Relaxed surfaces of Sr2La2O5 (Cmce)

Miller indices refer to the conventional cell with roughly a = 12.4 Å, b = 6.9 Å, c = 6.9 Å. A slab's termination, or an adsorbate's site, needn't be the most stable one. Unless it was free, the lattice is the bulk crystal's, which may come from another functional.

A (110) slab (8 La, 20 O and 8 Sr atoms), relaxed in r2SCAN with the first 15 atoms held:
36
Lattice="6.8575 0 0 0 7.0221 0 0 0 27.3952" pbc="T T F"
La 4.574 3.155 11.799
Sr 0 5.923 12.031
O 5.816 1.183 12.063
O 2.387 4.579 12.521
Sr 3.429 6.861 12.552
La 1.145 2.607 12.785
O 5.816 3.972 13.613
O 3.429 2.053 13.783
O 1.042 0.133 13.953
La 5.712 1.498 14.78
Sr 3.429 4.266 15.013
O 4.471 6.548 15.044
O 1.042 2.922 15.503
Sr 0 5.204 15.534
La 2.284 0.95 15.767
O 1.303 2.896 8.344
O 3.731 5.847 8.266
Sr 2.917 1.052 8.77
La 5.638 4.868 8.86
O 4.53 2.82 9.326
La 2.226 4.477 9.548
O 0.665 6.269 9.487
Sr 6.685 1.568 9.653
O 0.088 3.666 10.93
O 4.671 5.422 10.937
O 2.342 1.537 11.158
O 4.598 2.298 16.714
O 0.139 0.275 16.852
La 4.606 6.922 17.84
Sr 0.19 2.68 17.89
O 2.66 5.278 17.897
O 5.98 4.942 18.277
O 2.356 1.329 18.452
Sr 3.88 3.299 18.688
La 0.921 6.545 18.916
O 5.885 1.015 19.314
